Relaxed structures from a DFT study of Cu substituting for Ni at the (101) twin boundary in MnP-type NiSi

They can include metastable forms and reference structures, such as a clean host or a free molecule. Learned potentials proposed many of the starting structures, and made any amorphous part.

A slab (CuNi111Si112), relaxed in r2SCAN with the first 40 atoms held:
224
Lattice="6.6893 7.5588 0 -6.6893 7.5588 0 0 0 38.27" pbc="T T F"
Ni -0.835 4.032 16.086
Ni -0.835 11.591 16.086
Ni 2.51 3.987 16.232
Si -2.513 5.596 16.167
Si 0.843 5.596 16.166
Si 4.176 5.596 16.167
Ni 2.51 11.546 16.232
Si 0.843 13.155 16.166
Ni -5.717 7.916 16.297
Ni -2.641 7.917 16.297
Ni 0.972 7.916 16.297
Ni 4.048 7.916 16.297
Ni -2.233 2.606 17.647
Ni 0.563 2.605 17.648
Ni -2.233 10.165 17.647
Ni 0.563 10.163 17.648
Si -0.835 8.24 17.679
Si 5.854 8.24 17.679
Si -4.179 8.942 17.774
Si 2.51 8.942 17.774
Si -4.178 5.164 18.203
Si 2.511 5.164 18.203
Si -0.835 4.461 18.295
Ni -2.232 6.383 18.331
Ni 0.562 6.382 18.329
Ni 4.457 6.383 18.331
Si -0.835 12.02 18.295
Ni 0.562 13.941 18.329
Ni -2.638 4.144 19.686
Ni 0.971 4.143 19.681
Ni -2.638 11.704 19.686
Ni 0.971 11.702 19.681
Si 0.845 1.825 19.814
Ni -4.18 7.777 19.752
Ni 2.509 7.777 19.752
Si -2.514 9.383 19.81
Si 0.845 9.383 19.814
Si 4.175 9.383 19.81
Ni -0.833 7.823 19.89
Ni 5.856 7.823 19.89
Ni -0.836 3.483 6.493
Ni 2.509 3.48 6.497
Si -4.18 5.72 6.548
Si 2.511 5.721 6.549
Ni -5.849 7.279 6.548
Ni -2.512 7.28 6.549
Ni 0.841 7.28 6.548
Ni 4.18 7.279 6.549
Ni -0.836 11.04 6.493
Ni 2.509 11.039 6.497
Si -0.836 5.726 6.551
Si -0.835 13.282 6.55
Si -0.835 1.274 7.085
Si -4.181 8.832 7.094
Si -0.836 8.831 7.086
Si 2.51 8.832 7.095
Si -2.506 3.148 7.88
Si 0.835 3.148 7.88
Si -2.506 10.706 7.88
Si 0.835 10.706 7.88
Si -2.507 6.268 8.539
Si 0.837 6.268 8.539
Si 4.184 6.268 8.539
Si 0.836 13.827 8.539
Ni -0.835 4.717 8.748
Ni 2.51 4.717 8.748
Ni -0.835 12.274 8.749
Ni 2.509 12.275 8.748
Ni 0.831 0.975 8.788
Ni -2.503 8.533 8.788
Ni 0.832 8.533 8.788
Ni 4.188 8.533 8.788
Ni -4.18 6.922 10.15
Ni 2.51 6.922 10.15
Ni -2.508 3.211 10.178
Ni 0.836 3.211 10.178
Ni -0.835 6.919 10.156
Ni 5.854 6.919 10.156
Ni -2.508 10.77 10.178
Ni 0.836 10.769 10.178
Si -0.837 1.619 10.32
Si -4.181 9.183 10.303
Si -0.837 9.178 10.319
Si 2.509 9.183 10.303
Si -0.834 4.714 10.988
Si 2.511 4.719 10.983
Si -0.834 12.272 10.988
Si 2.511 12.278 10.983
Si -5.854 6.637 11.705
Si -2.505 6.638 11.705
Si 0.835 6.638 11.704
Si 4.184 6.638 11.705
Si 0.837 2.176 12.283
Si -2.505 9.734 12.283
Si 0.837 9.735 12.283
Si 4.184 9.734 12.283
Ni -4.18 8.157 12.445
Ni 2.51 8.157 12.445
Ni -0.834 8.156 12.487
Ni 5.856 8.156 12.488
Ni -2.512 4.43 12.551
Ni 0.845 4.431 12.551
Ni -2.512 11.989 12.551
Ni 0.845 11.99 12.551
Ni -0.836 2.787 13.848
Ni -0.836 10.346 13.848
Ni -4.18 10.383 13.854
Ni 2.509 10.383 13.854
Ni -5.858 6.643 13.975
Ni -2.504 6.643 13.975
Ni 0.832 6.643 13.975
Ni 4.186 6.643 13.975
Si -0.836 5.077 14.112
Si -0.835 12.636 14.112
Si -4.18 5.074 14.173
Si 2.51 5.074 14.173
Si -4.18 8.181 14.673
Si 2.51 8.181 14.673
Si -0.835 8.145 14.798
Si 5.854 8.145 14.798
Si 0.834 2.522 15.405
Si -2.506 10.081 15.405
Si 0.834 10.081 15.405
Si 4.183 10.08 15.405
Si -2.505 6.311 20.571
Si 0.835 6.307 20.569
Si 4.185 6.309 20.573
Si 0.831 13.866 20.57
Si -0.834 4.372 21.177
Si -0.832 11.928 21.181
Si 2.508 4.406 21.302
Si 2.508 11.969 21.301
Si -4.183 8.864 21.808
Si 2.514 8.86 21.809
Si -0.839 1.303 21.869
Si -0.832 8.865 21.868
Ni -2.504 2.869 22.011
Ni 0.828 2.87 22.006
Ni -2.504 10.427 22.008
Ni 0.837 10.427 22.006
Ni -4.185 6.614 22.121
Ni -0.833 6.578 22.126
Ni 2.508 6.61 22.124
Ni -0.834 14.134 22.132
Ni -5.85 8.217 23.445
Ni -2.517 8.216 23.431
Ni 0.856 8.216 23.443
Ni 4.173 8.213 23.444
Ni -0.832 4.373 23.487
Ni 2.503 4.375 23.531
Ni -0.825 11.934 23.493
Ni 2.507 11.935 23.529
Si -2.505 5.95 23.663
Si 4.184 5.948 23.674
Si 0.833 5.962 23.687
Si 0.84 13.524 23.694
Si -2.509 2.857 24.277
Si 0.826 2.86 24.275
Si -2.507 10.42 24.273
Si 0.846 10.418 24.274
Si -4.186 8.501 25.009
Si -0.828 8.498 24.981
Si 2.509 8.495 25.032
Si 5.857 8.494 25.01
Si -4.183 5.408 25.644
Si -0.836 5.395 25.629
Si 2.496 5.417 25.641
Si -0.82 12.963 25.639
Ni -0.844 3.142 25.847
Ni 2.501 3.153 25.836
Ni -5.848 6.988 25.842
Ni -2.506 6.992 25.753
Ni 0.827 6.987 25.83
Ni 4.185 6.988 25.768
Ni -0.829 10.711 25.826
Ni 2.514 10.707 25.857
Ni -2.509 4.734 27.195
Ni 4.178 4.742 27.162
Ni 0.834 4.781 27.201
Ni -0.824 8.479 27.239
Ni 0.85 12.342 27.22
Ni -4.187 8.473 27.278
Ni 2.495 8.474 27.309
Ni 5.856 8.481 27.277
Si 0.841 2.497 27.412
Si -2.518 10.062 27.413
Si 0.851 10.064 27.411
Si 4.165 10.052 27.467
Si -2.487 6.928 27.97
Si 4.199 6.923 28.004
Si -5.821 6.986 28.201
Si 0.804 6.974 28.178
Si -0.837 5.035 28.788
Si 2.523 5.029 28.768
Si -4.17 5.055 28.787
Si -0.854 12.603 28.761
Si -0.85 1.984 29.346
Si -0.874 9.545 29.259
Ni 0.858 3.497 29.447
Si -4.143 9.537 29.374
Si 2.499 9.511 29.473
Ni 0.816 11.057 29.472
Ni -2.523 3.572 29.608
Ni 2.675 7.199 29.618
Ni -2.492 11.127 29.604
Ni -3.874 7.238 29.703
Ni -1.083 7.246 29.697
Ni 5.709 7.216 29.658
Si 4.187 5.857 30.881
Ni -0.402 5.027 30.994
Ni 2.114 5.093 30.989
Si -2.47 5.77 31.019
Si -5.785 7.086 31.041
Ni 2.132 12.667 30.997
Si 0.799 6.99 31.064
Cu -0.352 12.572 31.089
Si -2.376 8.932 31.18
Ni -0.162 9.074 31.275
Ni -0.284 1.456 31.407
Si 4.263 9.477 31.353
Ni -4.553 8.948 31.482
Ni 2.221 8.715 31.57
Si 0.969 3.285 31.787
Si 1.293 10.735 31.767

A slab (CuNi111Si112), relaxed in r2SCAN with the first 40 atoms held:
224
Lattice="6.6893 7.5588 0 -6.6893 7.5588 0 0 0 38.27" pbc="T T F"
Ni -0.835 4.032 16.086
Ni -0.835 11.591 16.086
Ni 2.51 3.987 16.232
Si -2.513 5.596 16.167
Si 0.843 5.596 16.166
Si 4.176 5.596 16.167
Ni 2.51 11.546 16.232
Si 0.843 13.155 16.166
Ni -5.717 7.916 16.297
Ni -2.641 7.917 16.297
Ni 0.972 7.916 16.297
Ni 4.048 7.916 16.297
Ni -2.233 2.606 17.647
Ni 0.563 2.605 17.648
Ni -2.233 10.165 17.647
Ni 0.563 10.163 17.648
Si -0.835 8.24 17.679
Si 5.854 8.24 17.679
Si -4.179 8.942 17.774
Si 2.51 8.942 17.774
Si -4.178 5.164 18.203
Si 2.511 5.164 18.203
Si -0.835 4.461 18.295
Ni -2.232 6.383 18.331
Ni 0.562 6.382 18.329
Ni 4.457 6.383 18.331
Si -0.835 12.02 18.295
Ni 0.562 13.941 18.329
Ni -2.638 4.144 19.686
Ni 0.971 4.143 19.681
Ni -2.638 11.704 19.686
Ni 0.971 11.702 19.681
Si 0.845 1.825 19.814
Ni -4.18 7.777 19.752
Ni 2.509 7.777 19.752
Si -2.514 9.383 19.81
Si 0.845 9.383 19.814
Si 4.175 9.383 19.81
Ni -0.833 7.823 19.89
Ni 5.856 7.823 19.89
Cu -0.835 11.088 6.378
Ni -0.836 3.454 6.483
Ni 2.515 3.476 6.503
Si -4.139 5.71 6.544
Si -0.835 5.695 6.542
Si 2.471 5.711 6.545
Ni -5.781 7.291 6.547
Ni -2.494 7.272 6.548
Ni 0.823 7.272 6.548
Ni 4.111 7.292 6.548
Ni 2.504 11.034 6.502
Si -0.835 13.365 6.532
Si -0.836 1.241 7.08
Si -4.151 8.837 7.115
Si -0.836 8.835 7.075
Si 2.479 8.836 7.116
Si -2.504 3.14 7.876
Si 0.833 3.139 7.875
Si -2.509 10.705 7.895
Si 0.838 10.704 7.895
Si -2.492 6.263 8.541
Si 0.823 6.263 8.54
Si 4.186 6.266 8.526
Si 0.835 13.825 8.525
Ni -4.176 4.719 8.746
Ni -0.834 4.697 8.75
Ni 2.507 4.719 8.746
Ni -0.834 12.282 8.743
Ni 0.828 0.972 8.789
Ni -2.475 8.534 8.793
Ni 0.804 8.534 8.793
Ni 4.191 8.531 8.79
Ni -4.174 6.92 10.144
Ni 2.503 6.92 10.144
Ni -2.512 3.205 10.176
Ni 0.84 3.205 10.175
Ni -0.835 6.916 10.16
Ni 5.854 6.92 10.161
Ni -2.506 10.776 10.184
Ni 0.834 10.775 10.184
Si -0.836 1.618 10.32
Si -4.174 9.181 10.295
Si -0.837 9.179 10.341
Si 2.502 9.18 10.295
Si -4.176 4.72 10.983
Si -0.834 4.709 10.987
Si 2.508 4.72 10.983
Si -0.834 12.278 10.986
Si -5.85 6.639 11.702
Si -2.505 6.633 11.706
Si 0.835 6.633 11.706
Si 4.18 6.64 11.702
Si 0.84 2.173 12.281
Si -2.507 9.735 12.288
Si 0.838 9.736 12.288
Si 4.181 9.731 12.282
Ni -4.176 8.156 12.443
Ni 2.506 8.156 12.443
Ni -0.834 8.154 12.492
Ni 5.856 8.153 12.484
Ni -2.513 11.991 12.55
Ni 0.846 11.991 12.55
Ni -2.512 4.427 12.551
Ni 0.845 4.428 12.551
Ni -0.836 2.785 13.846
Ni -0.836 10.346 13.851
Ni -4.181 10.383 13.855
Ni 2.51 10.383 13.855
Ni -5.857 6.642 13.973
Ni -2.502 6.642 13.976
Ni 0.83 6.643 13.976
Ni 4.185 6.642 13.973
Si -0.835 5.075 14.111
Si -0.835 12.636 14.111
Si -4.179 5.074 14.173
Si 2.509 5.075 14.173
Si -4.18 8.18 14.672
Si 2.51 8.18 14.672
Si -0.835 8.146 14.802
Si 5.854 8.143 14.796
Si 0.833 2.521 15.405
Si -2.507 10.081 15.405
Si 0.835 10.081 15.406
Si 4.184 10.079 15.404
Si -2.505 6.31 20.572
Si 0.833 6.307 20.57
Si 4.185 6.311 20.572
Si 0.834 13.866 20.57
Si -0.834 4.371 21.178
Si -0.834 11.93 21.178
Si 2.508 4.407 21.302
Si 2.508 11.966 21.302
Si -4.18 8.862 21.81
Si 2.509 8.862 21.81
Si -0.835 1.305 21.868
Si -0.836 8.864 21.868
Ni -2.504 2.868 22.01
Ni 0.832 2.869 22.005
Ni -2.504 10.427 22.01
Ni 0.832 10.428 22.004
Ni -4.183 6.611 22.123
Ni -0.834 6.576 22.128
Ni 2.506 6.612 22.123
Ni -0.833 14.135 22.129
Ni -5.845 8.216 23.443
Ni -2.513 8.214 23.439
Ni 0.843 8.216 23.443
Ni 4.177 8.214 23.438
Ni -0.828 4.374 23.489
Ni 2.505 4.375 23.531
Ni -0.828 11.933 23.489
Ni 2.505 11.934 23.531
Si -2.505 5.948 23.669
Si 4.184 5.948 23.668
Si 0.837 5.963 23.692
Si 0.837 13.522 23.692
Si -2.506 2.858 24.275
Si 0.835 2.859 24.274
Si -2.506 10.417 24.276
Si 0.834 10.417 24.274
Si -0.828 0.936 25.005
Si -4.185 8.5 25.011
Si -0.828 8.495 25.006
Si 2.504 8.5 25.01
Si -4.188 5.41 25.646
Si -0.829 5.402 25.632
Si 2.501 5.41 25.646
Si -0.829 12.961 25.632
Ni -0.837 3.147 25.837
Ni 2.509 3.151 25.844
Ni -5.855 6.985 25.838
Ni -2.508 6.991 25.758
Ni 0.834 6.985 25.838
Ni 4.182 6.991 25.757
Ni -0.837 10.706 25.838
Ni 2.509 10.71 25.843
Ni -2.505 4.737 27.177
Ni 4.184 4.736 27.177
Ni 0.837 4.791 27.214
Ni 0.837 12.349 27.214
Ni -4.193 8.469 27.277
Ni -0.82 8.469 27.276
Ni 2.496 8.468 27.276
Ni 5.869 8.469 27.275
Si 0.837 2.504 27.406
Si -2.508 10.052 27.444
Si 0.837 10.063 27.406
Si 4.182 10.053 27.442
Si -2.506 6.92 27.982
Si 4.183 6.92 27.98
Si -5.853 6.976 28.199
Si 0.837 6.976 28.199
Si -4.161 5.035 28.789
Si -0.852 5.034 28.791
Si 2.528 5.034 28.789
Si -0.853 12.592 28.791
Si -0.848 1.978 29.34
Si -4.172 9.536 29.35
Si -0.846 9.538 29.343
Si 2.519 9.535 29.347
Ni 0.836 3.501 29.449
Ni 0.839 11.059 29.449
Ni -2.509 3.539 29.617
Ni -2.509 11.097 29.617
Ni -3.93 7.227 29.693
Ni -1.084 7.228 29.694
Ni 2.761 7.227 29.692
Ni 5.604 7.228 29.693
Ni -0.412 5.066 30.996
Ni 2.091 5.067 30.993
Si -2.506 5.742 30.984
Si 4.183 5.742 30.986
Si 0.839 7.013 31.05
Ni -0.413 12.624 30.995
Ni 2.09 12.626 30.994
Si -5.852 7.013 31.05
Si -2.504 8.933 31.167
Si 4.186 8.924 31.165
Ni -0.338 1.4 31.415
Ni -4.667 8.95 31.429
Ni -0.338 8.956 31.419
Ni 2.022 8.952 31.426
Si 0.847 3.295 31.795
Si 0.843 10.854 31.795

A slab (CuNi111Si112), relaxed in r2SCAN with the first 40 atoms held:
224
Lattice="6.6893 7.5588 0 -6.6893 7.5588 0 0 0 38.27" pbc="T T F"
Ni -0.835 4.032 16.086
Ni -0.835 11.591 16.086
Ni 2.51 3.987 16.232
Si -2.513 5.596 16.167
Si 0.843 5.596 16.166
Si 4.176 5.596 16.167
Ni 2.51 11.546 16.232
Si 0.843 13.155 16.166
Ni -5.717 7.916 16.297
Ni -2.641 7.917 16.297
Ni 0.972 7.916 16.297
Ni 4.048 7.916 16.297
Ni -2.233 2.606 17.647
Ni 0.563 2.605 17.648
Ni -2.233 10.165 17.647
Ni 0.563 10.163 17.648
Si -0.835 8.24 17.679
Si 5.854 8.24 17.679
Si -4.179 8.942 17.774
Si 2.51 8.942 17.774
Si -4.178 5.164 18.203
Si 2.511 5.164 18.203
Si -0.835 4.461 18.295
Ni -2.232 6.383 18.331
Ni 0.562 6.382 18.329
Ni 4.457 6.383 18.331
Si -0.835 12.02 18.295
Ni 0.562 13.941 18.329
Ni -2.638 4.144 19.686
Ni 0.971 4.143 19.681
Ni -2.638 11.704 19.686
Ni 0.971 11.702 19.681
Si 0.845 1.825 19.814
Ni -4.18 7.777 19.752
Ni 2.509 7.777 19.752
Si -2.514 9.383 19.81
Si 0.845 9.383 19.814
Si 4.175 9.383 19.81
Ni -0.833 7.823 19.89
Ni 5.856 7.823 19.89
Ni 2.525 3.447 6.483
Ni -0.822 3.503 6.49
Si -4.19 5.739 6.548
Si 2.453 5.664 6.532
Cu 4.185 7.293 6.487
Ni -0.851 11.005 6.48
Ni 2.495 11.06 6.493
Si -0.776 13.22 6.534
Si -0.827 5.74 6.55
Ni -5.879 7.282 6.556
Ni -2.511 7.282 6.551
Ni 0.864 7.281 6.555
Si -0.802 1.317 7.099
Si -4.186 8.816 7.106
Si -0.831 8.815 7.103
Si 2.475 8.873 7.098
Si -2.507 3.146 7.86
Si 0.851 3.162 7.877
Si -2.506 10.688 7.885
Si 0.821 10.719 7.878
Si -2.507 6.266 8.539
Si 0.843 6.268 8.544
Si 0.83 13.828 8.545
Si 4.183 6.24 8.576
Ni -0.833 4.72 8.745
Ni 2.507 12.28 8.744
Ni 0.834 0.977 8.794
Ni 2.509 4.709 8.751
Ni -2.505 8.525 8.801
Ni 0.835 8.534 8.794
Ni 4.183 8.52 8.765
Ni -0.833 12.267 8.752
Ni -2.508 3.209 10.166
Ni 0.836 3.211 10.177
Ni -4.182 6.921 10.151
Ni -0.833 6.918 10.157
Ni 2.509 6.926 10.153
Ni 5.854 6.924 10.159
Ni -2.507 10.769 10.179
Ni 0.835 10.77 10.177
Si -0.84 1.621 10.315
Si -4.181 9.183 10.309
Si -0.835 9.177 10.322
Si 2.512 9.186 10.303
Si -4.177 4.719 10.98
Si -0.835 4.714 10.985
Si 2.511 4.721 10.985
Si -0.834 12.274 10.991
Si -5.854 6.636 11.707
Si -2.505 6.638 11.704
Si 0.836 6.637 11.707
Si 4.184 6.636 11.708
Si 0.837 2.176 12.283
Si -2.505 9.732 12.285
Si 0.837 9.735 12.284
Si 4.184 9.736 12.279
Ni -4.18 8.156 12.446
Ni 2.512 8.159 12.444
Ni -2.512 4.429 12.547
Ni 0.844 4.431 12.55
Ni -0.833 8.155 12.488
Ni 5.854 8.157 12.485
Ni -2.512 11.988 12.552
Ni 0.846 11.99 12.55
Ni -0.837 2.787 13.847
Ni -0.836 10.346 13.849
Ni -4.181 10.383 13.854
Ni 2.51 10.383 13.852
Ni -5.858 6.643 13.976
Ni -2.504 6.644 13.974
Ni 0.832 6.643 13.976
Ni 4.186 6.643 13.976
Si -0.836 5.077 14.111
Si -0.835 12.636 14.113
Si -4.179 5.074 14.172
Si 2.51 5.074 14.173
Si -4.18 8.181 14.674
Si 2.51 8.181 14.673
Si -0.835 8.145 14.798
Si 5.854 8.145 14.797
Si 0.834 2.522 15.405
Si -2.506 10.081 15.405
Si 0.835 10.081 15.405
Si 4.183 10.08 15.405
Si -2.505 6.31 20.572
Si 0.833 6.307 20.57
Si 4.184 6.311 20.572
Si 0.834 13.866 20.57
Si -0.834 4.372 21.178
Si -0.834 11.931 21.178
Si 2.508 4.408 21.302
Si 2.508 11.967 21.302
Si -4.18 8.862 21.81
Si 2.51 8.862 21.81
Si -0.835 1.305 21.867
Si -0.836 8.864 21.868
Ni -2.504 2.868 22.01
Ni 0.832 2.87 22.004
Ni -2.504 10.427 22.01
Ni 0.832 10.429 22.004
Ni -4.183 6.612 22.123
Ni -0.834 6.576 22.128
Ni 2.506 6.612 22.123
Ni -0.834 14.135 22.128
Ni -5.846 8.217 23.443
Ni -2.513 8.215 23.438
Ni 0.843 8.217 23.443
Ni 4.177 8.215 23.438
Ni -0.829 4.376 23.489
Ni 2.505 4.376 23.531
Ni -0.828 11.935 23.489
Ni 2.505 11.935 23.531
Si -2.505 5.949 23.669
Si 4.184 5.949 23.668
Si 0.837 5.965 23.692
Si 0.837 13.524 23.692
Si -2.506 2.859 24.275
Si 0.835 2.86 24.274
Si -2.506 10.418 24.275
Si 0.834 10.419 24.274
Si -0.828 0.937 25.005
Si -4.186 8.502 25.01
Si -0.828 8.496 25.005
Si 2.504 8.502 25.01
Si -4.188 5.412 25.646
Si -0.829 5.404 25.632
Si 2.501 5.412 25.646
Si -0.829 12.963 25.632
Ni -0.836 3.149 25.838
Ni 2.509 3.153 25.843
Ni -5.855 6.986 25.838
Ni -2.508 6.993 25.758
Ni 0.834 6.986 25.838
Ni 4.182 6.993 25.758
Ni -0.836 10.708 25.838
Ni 2.509 10.711 25.843
Ni -2.505 4.739 27.178
Ni 4.184 4.739 27.178
Ni 0.837 4.792 27.215
Ni 0.837 12.351 27.215
Ni -4.194 8.471 27.276
Ni -0.821 8.471 27.275
Ni 2.496 8.47 27.276
Ni 5.869 8.47 27.275
Si 0.837 2.506 27.406
Si -2.508 10.055 27.443
Si 0.837 10.065 27.406
Si 4.182 10.055 27.442
Si -2.506 6.922 27.981
Si 4.183 6.922 27.98
Si -5.852 6.978 28.199
Si 0.837 6.978 28.199
Si -4.161 5.036 28.791
Si -0.853 5.036 28.792
Si 2.528 5.036 28.79
Si -0.852 12.595 28.791
Si -0.848 1.98 29.34
Si -4.17 9.538 29.346
Si -0.848 9.54 29.341
Si 2.52 9.538 29.345
Ni 0.837 3.501 29.451
Ni 0.837 11.06 29.451
Ni -2.509 3.541 29.617
Ni -2.509 11.1 29.618
Ni -3.93 7.23 29.693
Ni -1.085 7.231 29.694
Ni 2.76 7.23 29.692
Ni 5.604 7.231 29.693
Ni -0.412 5.07 30.996
Ni 2.089 5.071 30.994
Si -2.507 5.744 30.986
Si 4.183 5.745 30.986
Ni -0.413 12.628 30.996
Ni 2.089 12.63 30.995
Si -5.853 7.018 31.05
Si 0.838 7.018 31.05
Si -2.505 8.927 31.165
Si 4.185 8.927 31.165
Ni -0.339 1.405 31.415
Ni -4.669 8.956 31.425
Ni -0.339 8.962 31.416
Ni 2.02 8.958 31.423
Si 0.845 3.301 31.799
Si 0.842 10.859 31.799

A slab (CuNi111Si112), relaxed in r2SCAN with the first 40 atoms held:
224
Lattice="6.6893 7.5588 0 -6.6893 7.5588 0 0 0 38.27" pbc="T T F"
Ni -0.835 4.032 16.086
Ni -0.835 11.591 16.086
Ni 2.51 3.987 16.232
Si -2.513 5.596 16.167
Si 0.843 5.596 16.166
Si 4.176 5.596 16.167
Ni 2.51 11.546 16.232
Si 0.843 13.155 16.166
Ni -5.717 7.916 16.297
Ni -2.641 7.917 16.297
Ni 0.972 7.916 16.297
Ni 4.048 7.916 16.297
Ni -2.233 2.606 17.647
Ni 0.563 2.605 17.648
Ni -2.233 10.165 17.647
Ni 0.563 10.163 17.648
Si -0.835 8.24 17.679
Si 5.854 8.24 17.679
Si -4.179 8.942 17.774
Si 2.51 8.942 17.774
Si -4.178 5.164 18.203
Si 2.511 5.164 18.203
Si -0.835 4.461 18.295
Ni -2.232 6.383 18.331
Ni 0.562 6.382 18.329
Ni 4.457 6.383 18.331
Si -0.835 12.02 18.295
Ni 0.562 13.941 18.329
Ni -2.638 4.144 19.686
Ni 0.971 4.143 19.681
Ni -2.638 11.704 19.686
Ni 0.971 11.702 19.681
Si 0.845 1.825 19.814
Ni -4.18 7.777 19.752
Ni 2.509 7.777 19.752
Si -2.514 9.383 19.81
Si 0.845 9.383 19.814
Si 4.175 9.383 19.81
Ni -0.833 7.823 19.89
Ni 5.856 7.823 19.89
Ni -0.835 3.482 6.494
Ni 2.509 3.48 6.497
Si -4.18 5.721 6.549
Si 2.51 5.721 6.549
Ni -5.849 7.279 6.548
Ni -2.511 7.28 6.549
Ni 0.841 7.279 6.548
Ni 4.179 7.279 6.549
Ni -0.835 11.04 6.493
Ni 2.509 11.039 6.497
Si -0.835 5.725 6.551
Si -0.835 13.283 6.551
Si -0.836 1.273 7.086
Si -4.181 8.832 7.095
Si -0.836 8.832 7.086
Si 2.509 8.832 7.095
Si -2.506 3.148 7.88
Si 0.835 3.147 7.881
Si -2.506 10.706 7.88
Si 0.835 10.706 7.881
Si -2.506 6.268 8.539
Si 0.837 6.268 8.539
Si 4.183 6.268 8.539
Si 0.837 13.826 8.539
Ni -0.835 4.716 8.749
Ni 2.51 4.717 8.748
Ni -0.835 12.275 8.749
Ni 2.51 12.275 8.748
Ni 0.831 0.974 8.789
Ni -2.503 8.533 8.788
Ni 0.832 8.533 8.789
Ni 4.187 8.533 8.788
Ni -4.18 6.922 10.15
Ni -2.508 3.211 10.178
Ni 0.836 3.211 10.178
Ni -0.835 6.919 10.156
Ni 2.509 6.922 10.15
Ni 5.854 6.919 10.156
Ni -2.508 10.769 10.178
Ni 0.836 10.769 10.178
Si -0.837 1.619 10.32
Si -4.181 9.183 10.303
Si -0.837 9.177 10.32
Si 2.508 9.183 10.304
Si -0.834 4.713 10.988
Si 2.511 4.719 10.983
Si -0.834 12.272 10.988
Si 2.511 12.278 10.983
Si -5.854 6.637 11.705
Si -2.505 6.638 11.705
Si 0.835 6.637 11.705
Si 4.184 6.638 11.705
Si 0.837 2.176 12.283
Si -2.505 9.734 12.283
Si 0.837 9.734 12.283
Si 4.184 9.734 12.283
Ni -4.18 8.157 12.446
Ni 2.51 8.157 12.446
Ni -0.834 8.155 12.488
Ni 5.856 8.155 12.488
Ni -2.512 4.43 12.551
Ni 0.845 4.431 12.551
Ni -2.512 11.989 12.551
Ni 0.845 11.99 12.551
Ni -0.836 2.787 13.849
Ni -0.836 10.346 13.848
Ni -4.18 10.383 13.854
Ni 2.509 10.383 13.854
Ni -5.858 6.643 13.976
Ni -2.504 6.643 13.975
Ni 0.832 6.643 13.976
Ni 4.186 6.643 13.975
Si -0.836 5.077 14.112
Si -0.836 12.636 14.112
Si -4.18 5.074 14.173
Si 2.51 5.074 14.173
Si -4.18 8.181 14.674
Si 2.51 8.181 14.674
Si -0.835 8.145 14.798
Si 5.854 8.145 14.798
Si 0.834 2.522 15.405
Si -2.506 10.081 15.405
Si 0.834 10.081 15.406
Si 4.183 10.08 15.405
Si -2.505 6.311 20.574
Si 0.836 6.308 20.569
Si 4.184 6.31 20.572
Si 0.831 13.866 20.57
Si -0.834 4.373 21.179
Si -0.834 11.931 21.178
Si 2.508 4.408 21.302
Si 2.508 11.968 21.304
Si -4.185 8.863 21.807
Si 2.516 8.863 21.81
Si -0.843 1.306 21.868
Si -0.829 8.865 21.865
Ni -2.504 2.872 22.018
Ni 0.829 2.871 22.003
Ni -2.503 10.427 22.001
Ni 0.835 10.43 22.004
Ni -4.188 6.612 22.124
Ni -0.829 6.577 22.129
Ni 2.508 6.613 22.123
Ni -0.836 14.136 22.129
Ni -5.861 8.218 23.439
Ni -2.512 8.212 23.423
Ni 0.858 8.22 23.439
Ni -0.825 4.377 23.492
Ni 2.51 4.376 23.531
Ni 4.177 8.22 23.454
Ni -0.834 11.935 23.49
Ni 2.502 11.936 23.535
Si -2.505 5.944 23.66
Si 0.842 5.965 23.695
Si 4.183 5.956 23.672
Si 0.831 13.524 23.696
Si -2.505 2.869 24.29
Si 0.827 2.859 24.271
Si -2.507 10.413 24.262
Si 0.842 10.419 24.272
Si -0.831 0.942 25.027
Si -4.189 8.499 24.978
Si -0.825 8.493 24.974
Si 2.506 8.507 25.031
Si -0.823 5.402 25.64
Si 2.507 5.417 25.643
Si -0.835 12.968 25.631
Si -4.194 5.41 25.654
Ni -2.508 6.989 25.737
Ni 2.504 3.155 25.832
Ni -5.863 6.987 25.837
Ni 0.841 6.988 25.836
Ni 4.181 6.999 25.775
Ni -0.833 10.71 25.826
Ni -0.829 3.149 25.855
Ni 2.502 10.712 25.859
Ni -2.505 4.717 27.179
Ni 0.857 4.788 27.226
Ni 4.183 4.767 27.203
Ni -4.186 8.453 27.227
Ni -0.827 8.453 27.228
Ni 0.816 12.348 27.226
Ni -0.816 0.934 27.309
Ni 2.491 8.493 27.307
Si 0.852 2.507 27.418
Si -2.507 10.057 27.364
Si 0.821 10.066 27.417
Si 4.182 10.054 27.49
Si -2.507 6.887 27.943
Si 4.182 6.954 28.013
Si -5.85 6.99 28.192
Si 0.834 6.99 28.192
Si -4.181 5.002 28.788
Si -0.833 5.001 28.787
Si 2.525 5.112 28.815
Si -0.851 12.671 28.815
Si -4.062 9.487 29.253
Si -0.952 9.487 29.254
Si -0.79 2.025 29.413
Si 2.463 9.583 29.41
Ni 0.959 3.489 29.476
Ni 0.715 11.049 29.475
Ni -2.509 3.53 29.622
Ni -3.953 7.213 29.618
Ni -1.063 7.214 29.619
Ni 2.739 7.277 29.717
Ni 5.624 7.277 29.717
Cu -2.507 11.19 29.883
Ni -0.44 5.082 30.964
Ni 2.089 5.125 31.037
Ni 2.113 12.639 30.965
Ni -0.417 12.685 31.037
Si 4.181 5.903 31.085
Si -5.79 7.059 31.06
Si 0.775 7.059 31.06
Si -2.508 5.896 31.248
Si 4.181 9.04 31.181
Ni -4.631 9.092 31.281
Ni -0.387 9.09 31.284
Si -2.509 8.313 31.4
Ni -0.328 1.382 31.499
Ni 1.999 8.945 31.497
Si 0.745 3.342 31.806
Si 0.922 10.903 31.807
